Relaxed structures from a DFT study of interstitial F in amorphous InGaZnO4

They can include metastable forms and reference structures, such as a clean host or a free molecule. Learned potentials proposed many of the starting structures, and made any amorphous part.

A periodic cell (FGa24In24O96Zn24, charge -1), relaxed in r2SCAN:
169
Lattice="12.8387 0 0 0 12.8387 0 0 0 12.8387" pbc="T T T"
O 2.426 6.084 0.129
O 12.615 9.374 0.14
In 12.676 12.583 0.178
In 6.551 12.23 0.326
O 6.664 3.752 0.405
O 9.817 6.559 0.438
O 9.913 9.706 0.547
O 7.095 10.008 0.516
Zn 3.053 10.57 0.5
Zn 11.343 2.757 0.592
In 0.808 7.668 0.671
In 8.481 8.197 0.664
Zn 9.38 11.565 0.841
In 1.611 2.39 0.867
Ga 5.207 2.769 0.899
O 2.74 8.577 0.961
O 5.424 0.984 1.098
O 4.967 6.191 1.066
O 1.513 11.657 1.327
O 4.771 11.184 1.403
Zn 8.365 3.606 1.464
O 11.185 11.925 1.537
O 12.592 1.534 1.603
Ga 3.421 5.219 1.594
Zn 11.592 9.991 1.722
O 7.952 12.297 1.945
O 10.43 4.016 2.018
Zn 10.871 5.976 1.968
O 1.909 4.055 2.108
Zn 4.207 12.807 2.248
O 12.713 6.714 2.285
O 2.648 1.214 2.368
O 4.552 3.679 2.448
In 6.222 9.938 2.464
O 7.614 8.218 2.584
Zn 6.061 6.732 2.679
O 7.509 2.359 2.844
O 7.529 5.218 2.795
Ga 3.095 8.182 2.802
Zn 11.657 0.384 2.972
O 2.837 6.358 3.014
Ga 1.678 12.494 2.963
O 4.872 8.453 3.148
Ga 8.263 0.744 3.225
O 10.048 6.702 3.549
O 1.687 9.105 3.489
O 11.293 9.354 3.525
O 10.105 1.396 3.591
In 0.802 5.279 3.567
In 2.926 2.826 3.72
Ga 10.591 3.22 3.672
In 6.24 3.776 3.743
Zn 9.309 8.454 3.692
Zn 12.812 8.186 3.824
O 3.189 11.967 3.98
O 0.239 12.509 4.044
O 12.262 3.754 4.203
Ga 8.701 5.681 4.152
O 5.374 5.74 4.352
O 6.093 10.583 4.418
O 9.264 3.985 4.721
O 2.339 4.491 4.832
O 8.197 12.691 4.822
F 1.466 1.942 4.947
O 4.509 2.047 4.857
Ga 3.59 5.829 4.946
Zn 2.238 10.304 4.881
O 0.107 6.693 5.011
Zn 5.066 8.997 5.142
O 8.985 9.51 5.214
Zn 4.149 0.13 5.387
O 3.424 7.56 5.455
In 10.947 10.094 5.533
Zn 9.785 0.715 5.699
Ga 7.067 11.487 5.671
O 6.693 3.811 5.809
O 8.188 6.379 5.782
O 10.952 12.103 5.852
O 0.604 10.33 5.997
In 12.735 3.033 6.089
O 3.686 10.064 6.224
In 0.126 12.379 6.217
Ga 8.458 3.354 6.262
O 10.71 2.449 6.405
In 6.175 6.087 6.42
O 5.827 12.785 6.413
O 6.125 8.183 6.547
In 4.777 3.068 6.651
O 4.215 5.084 6.731
Zn 8.031 8.728 6.679
Ga 12.765 6.424 6.765
O 2.702 12.704 6.894
O 8.421 1.598 6.985
O 0.634 4.69 7.131
O 0.308 1.353 7.2
O 11.406 8.989 7.223
In 3.05 8.198 7.34
O 7.397 10.607 7.289
Zn 9.345 6.088 7.353
Ga 6.837 0.885 7.651
O 3.001 2.7 7.735
O 11.239 5.994 7.741
O 0.961 7.698 7.663
Ga 3.263 11.146 7.66
Ga 1.975 1.224 7.93
O 8.735 4.265 7.85
Ga 0.234 9.697 7.858
O 5.976 2.432 8.199
In 2.354 4.593 8.294
O 8.843 7.749 8.263
Zn 5.972 9.713 8.259
O 12.574 11.486 8.255
In 10.087 2.269 8.41
O 2.128 9.894 8.473
O 6.25 5.955 8.613
O 2.976 6.478 8.8
O 4.562 8.509 8.883
Zn 10.499 8.739 8.913
O 4.518 11.201 8.976
O 11.892 3.144 9.224
Ga 11.764 4.977 9.19
O 7.124 0.089 9.26
In 7.019 3.94 9.304
Ga 4.736 6.71 9.362
O 10.309 0.455 9.453
O 1.435 0.727 9.605
Ga 1.067 7.516 9.602
Ga 11.398 11.822 9.576
O 0.57 5.715 9.698
O 12.637 8.913 9.717
O 10.025 10.526 9.813
O 8.723 2.692 10.026
O 7.124 9.376 10.043
Zn 5.347 12.649 9.998
In 8.025 7.373 10.146
In 8.098 11.302 10.054
Zn 3.531 9.795 10.188
O 2.256 3.64 10.313
O 5.368 3.88 10.642
O 10.608 5.25 10.593
O 4.037 1.03 10.714
In 0.19 2.111 10.681
O 7.769 5.347 10.82
Ga 3.881 2.901 10.947
O 10.03 8.049 10.856
Ga 2.491 0.042 10.977
O 2.055 8.177 11.051
O 4.577 6.503 11.156
Zn 0.752 9.942 11.222
In 9.501 1.221 11.34
Zn 9.213 4.15 11.349
O 6.101 11.424 11.329
O 12.152 11.385 11.27
O 2.451 11.097 11.393
In 1.227 5.068 11.616
Zn 10.875 9.754 11.653
Ga 10.847 6.656 11.751
Ga 6.225 9.47 11.752
O 11.521 1.243 11.883
O 4.431 9.209 11.89
O 8.583 12.335 11.992
O 7.047 7.63 12.071
O 1.446 0.947 12.182
In 6.075 5.453 12.172
O 12.599 6.512 12.168
Ga 3.524 7.59 12.247
O 0.21 3.461 12.386
O 9.438 2.848 12.755
O 3.599 3.126 12.803

A periodic cell (FGa24In24O96Zn24, charge -1), relaxed in HSE06:
169
Lattice="12.8387 0 0 0 12.8387 0 0 0 12.8387" pbc="T T T"
O 2.437 6.084 0.105
O 12.618 9.354 0.148
In 12.676 12.596 0.185
O 6.657 3.75 0.405
O 9.84 6.597 0.444
In 6.544 12.23 0.354
O 7.083 10.021 0.535
Zn 3.033 10.575 0.509
Zn 11.348 2.77 0.592
O 9.903 9.724 0.551
In 0.809 7.652 0.676
In 8.489 8.213 0.672
Zn 9.385 11.589 0.838
In 1.613 2.392 0.861
Ga 5.205 2.763 0.899
O 2.73 8.568 0.948
O 5.425 0.981 1.107
O 4.977 6.162 1.055
O 1.502 11.676 1.339
O 4.76 11.182 1.41
Zn 8.361 3.593 1.459
O 11.195 11.929 1.533
O 12.598 1.542 1.596
Ga 3.419 5.223 1.585
Zn 11.589 9.996 1.727
O 7.964 12.332 1.932
O 10.434 4.006 2.029
Zn 10.864 5.972 1.978
O 1.916 4.056 2.092
O 12.724 6.699 2.284
Zn 4.2 12.808 2.255
O 2.641 1.226 2.365
O 4.557 3.668 2.447
In 6.198 9.918 2.459
O 7.613 8.217 2.57
Zn 6.063 6.718 2.669
O 7.537 5.208 2.812
Ga 3.092 8.176 2.789
O 7.509 2.361 2.851
Zn 11.66 0.39 2.965
O 2.837 6.359 2.996
Ga 1.67 12.518 2.972
O 4.865 8.443 3.137
Ga 8.265 0.751 3.231
O 1.699 9.099 3.494
O 11.306 9.344 3.536
O 10.107 1.396 3.597
In 0.802 5.268 3.565
O 10.038 6.682 3.561
In 2.934 2.833 3.708
Ga 10.593 3.217 3.683
In 6.241 3.781 3.729
Zn 9.3 8.432 3.695
Zn 12.827 8.172 3.831
O 3.178 11.986 3.982
O 0.236 12.53 4.055
O 12.259 3.757 4.216
Ga 8.706 5.655 4.172
O 5.372 5.733 4.341
O 6.097 10.569 4.399
O 9.271 3.965 4.742
O 2.343 4.497 4.8
O 8.19 12.686 4.815
F 1.464 1.966 4.923
O 4.484 2.052 4.868
Ga 3.592 5.827 4.936
Zn 2.238 10.312 4.882
O 0.11 6.672 5.012
Zn 5.065 8.985 5.143
O 8.996 9.469 5.225
Zn 4.13 0.147 5.408
O 3.419 7.548 5.461
In 10.93 10.081 5.53
Zn 9.783 0.705 5.7
Ga 7.045 11.489 5.656
O 6.68 3.795 5.785
O 8.182 6.339 5.796
O 10.939 12.078 5.848
O 0.621 10.357 6.016
In 12.736 3.025 6.09
O 3.685 10.052 6.227
In 0.092 12.376 6.224
Ga 8.428 3.352 6.267
O 10.737 2.418 6.425
In 6.165 6.069 6.405
O 5.835 12.796 6.402
O 6.122 8.146 6.526
In 4.774 3.065 6.647
O 4.21 5.066 6.701
Zn 8.007 8.72 6.683
Ga 12.781 6.401 6.765
O 2.746 12.706 6.936
O 8.425 1.598 6.981
O 0.649 4.669 7.131
O 0.344 1.342 7.171
O 11.411 9.019 7.228
In 3.049 8.185 7.337
O 7.366 10.588 7.253
Zn 9.344 6.083 7.371
Ga 6.844 0.883 7.647
O 3.013 2.698 7.747
O 11.25 5.975 7.731
O 0.962 7.689 7.659
Ga 3.268 11.125 7.664
O 8.731 4.25 7.85
Ga 1.988 1.222 7.937
Ga 0.234 9.716 7.862
O 5.993 2.438 8.176
In 2.364 4.585 8.287
O 8.838 7.743 8.289
Zn 5.967 9.733 8.283
O 12.563 11.498 8.271
In 10.083 2.279 8.409
O 2.127 9.882 8.467
O 6.212 5.899 8.575
O 2.985 6.46 8.778
O 4.565 8.491 8.862
Zn 10.488 8.771 8.908
O 4.514 11.18 8.988
O 7.112 0.061 9.243
O 11.877 3.155 9.244
Ga 11.765 4.987 9.198
In 7.009 3.945 9.296
Ga 4.739 6.698 9.343
O 10.33 0.485 9.47
O 1.425 0.76 9.614
Ga 1.06 7.525 9.588
Ga 11.389 11.832 9.591
O 0.565 5.728 9.702
O 12.645 8.925 9.713
O 10.008 10.552 9.824
O 8.717 2.698 10.02
Zn 5.34 12.634 10.008
O 7.133 9.4 10.062
In 8.092 11.324 10.106
In 8.057 7.408 10.184
Zn 3.519 9.775 10.187
O 2.285 3.672 10.307
O 10.606 5.278 10.594
O 4.022 1.025 10.702
In 0.166 2.109 10.688
O 5.383 3.858 10.652
O 7.75 5.375 10.805
Ga 3.883 2.896 10.944
O 10.051 8.063 10.864
Ga 2.474 0.05 10.978
O 2.071 8.178 11.019
O 4.602 6.514 11.142
Zn 0.746 9.945 11.226
In 9.507 1.249 11.342
Zn 9.203 4.171 11.32
O 12.144 11.393 11.285
O 2.441 11.106 11.394
O 6.117 11.441 11.356
In 1.238 5.068 11.602
Zn 10.878 9.765 11.665
Ga 10.866 6.67 11.758
Ga 6.226 9.478 11.766
O 11.517 1.249 11.895
O 4.438 9.203 11.883
O 8.59 12.372 11.992
O 7.073 7.657 12.079
O 1.435 0.949 12.185
In 6.064 5.432 12.157
O 12.616 6.506 12.168
Ga 3.52 7.589 12.221
O 0.23 3.462 12.367
O 9.446 2.877 12.736
O 3.603 3.105 12.798
